Relaxed crystal structures

RbKPtC2 (P3m1), relaxed in r2SCAN+rVV10:
{"group": "P3m1", "cell": {"a": 5.219, "c": 5.197}, "sites": [["Rb", "1b", "1/3", "2/3", 0.275], ["K", "1c", "2/3", "1/3", 0.7123], ["Pt", "1a", 0, 0, -0.0229], ["C", "1a", 0, 0, 0.3557], ["C", "1a", 0, 0, 0.5993]]}

RbNaPtC2 (P21/m), relaxed in r2SCAN+rVV10:
{"group": "P2_1/m", "cell": {"a": 8.57, "b": 4.835, "c": 5.197, "beta": 90.04}, "sites": [["Rb", "2e", 0.5839, 0.25, 0.2746], ["Na", "2e", 0.921, 0.25, 0.7195], ["Pt", "2e", 0.216, 0.25, 0.0254], ["C", "2e", 0.2148, 0.25, 0.4032], ["C", "2e", 0.2145, 0.25, 0.6465]]}

RbKPtC2 (P21/m), relaxed in r2SCAN+rVV10:
{"group": "P2_1/m", "cell": {"a": 9.029, "b": 5.195, "c": 5.202, "beta": 90.12}, "sites": [["Rb", "2e", 0.5837, 0.25, 0.2815], ["K", "2e", 0.9173, 0.25, 0.7181], ["Pt", "2e", 0.2408, 0.25, 0.006], ["C", "2e", 0.2402, 0.25, 0.3842], ["C", "2e", 0.2399, 0.25, 0.6274]]}

RbKPtC2 (Pnma), relaxed in r2SCAN+rVV10:
{"group": "Pnma", "cell": {"a": 10.369, "b": 5.018, "c": 9.437}, "sites": [["Rb", "4c", 0.1472, 0.25, 0.0667], ["K", "4c", 0.1318, 0.25, 0.4245], ["Pt", "4c", 0.0189, 0.25, 0.7401], ["C", "4c", 0.2081, 0.25, 0.7442], ["C", "4c", 0.3298, 0.25, 0.7549]]}
